Relaxed surfaces of InCoPd14Th4 (C2/m)

Miller indices refer to the conventional cell with roughly a = 10.0 Å, b = 5.8 Å, c = 12.3 Å, beta = 105.4°. A slab's termination, or an adsorbate's site, needn't be the most stable one. Unless it was free, the lattice is the bulk crystal's, which may come from another functional.

A (001) slab (2 Co, 2 In, 28 Pd and 8 Th atoms), relaxed in PBEsol with the first 8 atoms held:
40
Lattice="5.797 0 0 0 10.0589 0 0 0 25.2117" pbc="T T F"
Th 0 0.099 12.457
Pd 2.898 0.091 12.53
Pd 1.438 2.617 12.518
Pd 4.359 2.617 12.518
Pd 0 5.12 12.53
Th 2.898 5.129 12.457
Pd 1.46 7.646 12.518
Pd 4.337 7.646 12.518
Pd 1.483 2.561 7.79
Pd 4.314 2.561 7.79
Pd 1.416 7.59 7.79
Pd 4.381 7.59 7.79
In 0 0.067 7.882
In 2.898 5.097 7.882
Co 2.898 0.253 7.995
Co 0 5.283 7.995
Th 0 3.462 9.905
Th 2.898 8.492 9.905
Pd 1.51 0.966 10.166
Pd 4.287 0.966 10.166
Pd 2.898 3.379 10.169
Pd 1.389 5.996 10.166
Pd 4.408 5.996 10.166
Pd 0 8.409 10.169
Pd 0 1.796 14.913
Th 2.898 1.779 14.95
Pd 1.434 4.283 14.912
Pd 4.363 4.283 14.912
Th 0 6.808 14.95
Pd 2.898 6.826 14.913
Pd 1.465 9.312 14.912
Pd 4.332 9.312 14.912
Pd 1.446 0.938 17.252
Pd 4.351 0.938 17.252
Pd 2.898 3.457 17.253
Pd 1.452 5.967 17.252
Pd 4.345 5.967 17.252
Pd 0 8.487 17.253
Th 0 3.455 17.387
Th 2.898 8.485 17.387

A (001) slab (2 Co, 2 In, 28 Pd and 8 Th atoms), relaxed in PBEsol:
40
Lattice="5.797 0 0 0 10.0589 0 0 0 25.0606" pbc="T T F"
Th 2.898 5.008 7.847
Th 0 10.037 7.847
Pd 1.459 2.502 7.889
Pd 4.338 2.502 7.889
Pd 0 5.014 7.875
Pd 1.44 7.531 7.889
Pd 4.357 7.531 7.889
Pd 2.898 10.044 7.875
Th 2.898 1.631 10.241
Pd 0 1.684 10.213
Th 0 6.66 10.241
Pd 2.898 6.714 10.213
Pd 1.402 4.161 10.251
Pd 4.395 4.161 10.251
Pd 1.497 9.19 10.251
Pd 4.3 9.19 10.251
In 0 0 12.53
Co 2.898 0 12.53
Pd 1.449 2.515 12.53
Pd 4.348 2.515 12.53
Co 0 5.029 12.53
In 2.898 5.029 12.53
Pd 1.449 7.544 12.53
Pd 4.348 7.544 12.53
Pd 1.497 0.869 14.809
Pd 4.3 0.869 14.809
Pd 2.898 3.345 14.848
Th 0 3.399 14.82
Pd 1.402 5.898 14.809
Pd 4.395 5.898 14.809
Pd 0 8.375 14.848
Th 2.898 8.428 14.82
Th 0 0.022 17.214
Pd 2.898 0.015 17.185
Pd 1.44 2.528 17.171
Pd 4.357 2.528 17.171
Pd 0 5.045 17.185
Th 2.898 5.051 17.214
Pd 1.459 7.557 17.171
Pd 4.338 7.557 17.171

A (20-1) slab (4 Co, 4 In, 56 Pd and 16 Th atoms, net moment 0.5 μB), relaxed in PBEsol with the first 40 atoms held:
80
Lattice="5.797 0 0 2.8985 11.9481 0 0 0 34.2975" pbc="T T F"
Pd 2.898 6.481 12.777
Th 5.797 6.552 12.797
Pd 1.388 1.637 12.861
Pd 4.409 1.637 12.861
Co 2.898 11.156 13.43
In 5.797 11.156 13.43
Pd 4.286 8.728 13.999
Pd 7.308 8.728 13.999
Th 2.898 3.813 14.064
Pd 5.797 3.884 14.084
Th 5.797 1.145 15.305
Pd 4.359 6.095 15.273
Pd 7.235 6.095 15.273
Pd 2.898 1.254 15.442
Pd 4.348 10.76 15.914
Pd 7.246 10.76 15.914
Pd 2.898 8.319 16.385
Th 5.797 8.428 16.522
Pd 1.438 3.478 16.554
Pd 4.359 3.478 16.554
Pd 5.797 5.689 17.743
Pd 1.511 0.845 17.828
Pd 4.286 0.845 17.828
Th 2.898 5.76 17.763
In 2.898 10.365 18.397
Co 5.797 10.365 18.397
Th 5.797 3.021 19.03
Pd 4.409 7.936 18.966
Pd 7.185 7.936 18.966
Pd 2.898 3.092 19.05
Pd 1.46 5.303 20.24
Pd 4.337 5.303 20.24
Th 2.898 0.353 20.272
Pd 5.797 0.462 20.409
Pd 4.348 9.969 20.88
Pd 7.246 9.969 20.88
Pd 5.797 7.527 21.352
Pd 1.46 2.686 21.521
Pd 4.337 2.686 21.521
Th 2.898 7.636 21.489
Th 2.898 7.412 7.861
Pd 1.482 2.233 8.035
Pd 4.315 2.233 8.035
Pd 5.797 7.339 8.036
In 2.898 11.854 8.582
Co 5.797 11.789 8.738
Th 5.797 4.533 8.867
Pd 2.898 4.68 9.017
Pd 4.387 9.522 8.968
Pd 7.207 9.522 8.968
Pd 4.315 6.813 10.275
Pd 7.279 6.813 10.275
Th 2.898 1.991 10.402
Pd 5.797 2.07 10.509
Pd 4.344 11.528 11.021
Pd 7.25 11.528 11.021
Pd 5.797 9.068 11.378
Pd 1.439 4.29 11.549
Pd 4.358 4.29 11.549
Th 2.898 9.17 11.496
Pd 2.898 4.9 22.702
Pd 1.366 0.052 22.829
Pd 4.431 0.052 22.829
Th 5.797 4.927 22.782
In 5.797 9.63 23.298
Co 2.898 9.651 23.423
Pd 4.326 7.143 23.861
Pd 7.268 7.143 23.861
Th 2.898 2.228 24.039
Pd 5.797 2.323 23.991
Pd 1.434 4.57 25.275
Pd 4.363 4.57 25.275
Pd 5.797 11.602 25.398
Th 2.898 11.646 25.451
Pd 4.362 9.193 25.669
Pd 7.231 9.193 25.669
Pd 2.898 6.811 26.127
Pd 1.432 1.964 26.358
Pd 4.365 1.964 26.358
Th 5.797 6.776 26.353

A (201) slab (4 Co, 4 In, 56 Pd and 16 Th atoms, net moment 0.1 μB), relaxed in PBEsol with the first 34 atoms held:
80
Lattice="5.797 0 0 2.8985 14.3561 0 0 0 32.1304" pbc="T T F"
Pd 5.797 10.528 12.616
Th 2.898 10.594 12.581
Pd 4.359 8.109 13.287
Pd 7.235 8.109 13.287
Pd 5.797 14.352 13.949
Th 5.797 0.17 13.972
In 2.898 2.865 13.986
Co 5.797 2.865 13.986
Th 5.797 5.56 14
Pd 2.898 5.734 14.023
Pd 4.337 11.977 14.685
Pd 7.257 11.977 14.685
Th 5.797 9.493 15.391
Pd 2.898 9.558 15.356
Pd 1.511 7.09 16.029
Pd 4.286 7.09 16.029
Pd 1.388 1.505 16.077
Pd 4.409 1.505 16.077
Pd 1.449 4.298 16.053
Pd 4.348 4.298 16.053
Pd 2.898 13.393 16.75
Th 5.797 13.459 16.715
Pd 4.337 10.974 17.421
Pd 7.257 10.974 17.421
Pd 5.797 2.861 18.083
Th 2.898 3.035 18.106
Co 2.898 5.73 18.12
In 5.797 5.73 18.12
Th 2.898 8.425 18.134
Pd 5.797 8.599 18.157
Pd 1.46 0.486 18.819
Pd 4.337 0.486 18.819
Th 2.898 12.358 19.525
Pd 5.797 12.423 19.49
Pd 4.33 9.974 8.02
Pd 7.264 9.974 8.02
Th 5.797 7.57 8.448
Pd 2.898 7.585 8.572
Pd 1.45 5.191 9.193
Pd 4.347 5.191 9.193
Th 2.898 2.563 9.682
Th 5.797 11.735 9.682
Pd 2.898 11.564 9.867
In 5.797 0.085 9.992
Pd 5.797 2.878 9.984
Co 2.898 0.176 10.272
Pd 4.378 9.124 10.578
Pd 7.216 9.124 10.578
Th 2.898 6.587 11.217
Pd 5.797 6.708 11.227
Pd 1.411 4.233 11.912
Pd 4.386 4.233 11.912
Pd 4.418 12.968 11.933
Pd 7.176 12.968 11.933
Pd 1.458 1.5 11.986
Pd 4.339 1.5 11.986
Pd 4.384 7.101 20.141
Pd 7.21 7.101 20.141
Pd 4.415 9.968 20.145
Pd 7.179 9.968 20.145
Pd 1.482 4.366 20.176
Pd 4.315 4.366 20.176
Pd 2.898 1.91 20.889
Th 5.797 2.031 20.896
Pd 4.36 13.886 21.531
Pd 7.234 13.886 21.531
In 2.898 8.443 22.026
Pd 2.898 5.664 22.105
Co 5.797 8.354 22.068
Th 5.797 11.38 22.334
Pd 2.898 11.45 22.289
Th 5.797 6.08 22.522
Pd 1.447 3.408 22.923
Pd 4.35 3.408 22.923
Pd 5.797 1.026 23.555
Th 2.898 1.025 23.701
Pd 4.395 9.632 23.881
Pd 7.198 9.632 23.881
Pd 4.318 13.02 24.137
Pd 7.276 13.02 24.137

A (20-3) slab (4 Co, 4 In, 56 Pd and 16 Th atoms, net moment 0.3 μB), relaxed in PBEsol with the first 32 atoms held:
80
Lattice="5.797 0 0 2.8985 16.7864 0 0 0 29.5193" pbc="T T F"
Pd 5.797 5.596 12.048
Th 2.898 5.603 12.223
Pd 4.409 11.926 12.324
Pd 7.185 11.926 12.324
Pd 4.337 14.802 12.855
Pd 7.257 14.802 12.855
Pd 1.449 7.843 13.113
Pd 4.348 7.843 13.113
Pd 1.438 0.883 13.371
Pd 4.359 0.883 13.371
Pd 1.511 3.76 13.902
Pd 4.286 3.76 13.902
Th 5.797 10.083 14.003
Pd 2.898 10.09 14.177
Th 2.898 12.968 14.581
Pd 5.797 13.014 14.639
Co 2.898 6.054 14.88
In 5.797 6.054 14.88
Pd 2.898 15.881 15.122
Th 5.797 15.926 15.18
Pd 2.898 2.018 15.584
Th 5.797 2.025 15.758
Pd 1.511 8.348 15.859
Pd 4.286 8.348 15.859
Pd 4.359 11.225 16.39
Pd 7.235 11.225 16.39
Pd 1.449 4.265 16.648
Pd 4.348 4.265 16.648
Pd 4.359 14.092 16.906
Pd 7.235 14.092 16.906
Pd 1.388 0.182 17.437
Pd 4.409 0.182 17.437
In 5.797 13.3 8.086
Th 2.898 6.247 8.217
Co 2.898 13.241 8.211
Pd 5.797 6.262 8.271
Th 5.797 9.161 8.586
Pd 2.898 9.102 8.747
Pd 4.303 15.569 8.79
Pd 7.291 15.569 8.79
Pd 1.44 1.623 9.393
Pd 4.357 1.623 9.393
Pd 4.358 11.367 9.488
Pd 7.236 11.367 9.488
Pd 1.491 4.475 9.809
Pd 4.306 4.475 9.809
Pd 1.395 7.362 10.383
Pd 4.402 7.362 10.383
Th 2.898 13.714 10.488
Pd 5.797 13.654 10.755
Th 5.797 16.615 10.952
Pd 2.898 16.596 11.088
Co 5.797 9.646 11.16
In 2.898 9.671 11.428
Pd 2.898 2.718 11.591
Th 5.797 2.699 11.581
Th 2.898 6.549 17.586
Pd 5.797 6.524 17.676
Pd 2.898 9.396 18.163
Th 5.797 9.41 18.181
In 2.898 2.492 18.315
Co 5.797 2.533 18.507
Pd 5.797 12.328 18.641
Th 2.898 12.299 18.742
Pd 2.898 15.29 19.177
Pd 1.391 4.792 19.373
Pd 4.406 4.792 19.373
Th 5.797 15.232 19.38
Pd 1.487 7.649 19.974
Pd 4.31 7.649 19.974
Pd 1.436 0.85 20.112
Pd 4.36 0.85 20.112
Pd 4.363 10.479 20.336
Pd 7.231 10.479 20.336
Pd 4.375 13.324 20.829
Pd 7.219 13.324 20.829
Pd 2.898 3.05 21.009
Th 5.797 2.987 21.149
Pd 5.797 5.852 21.511
Th 2.898 5.868 21.573
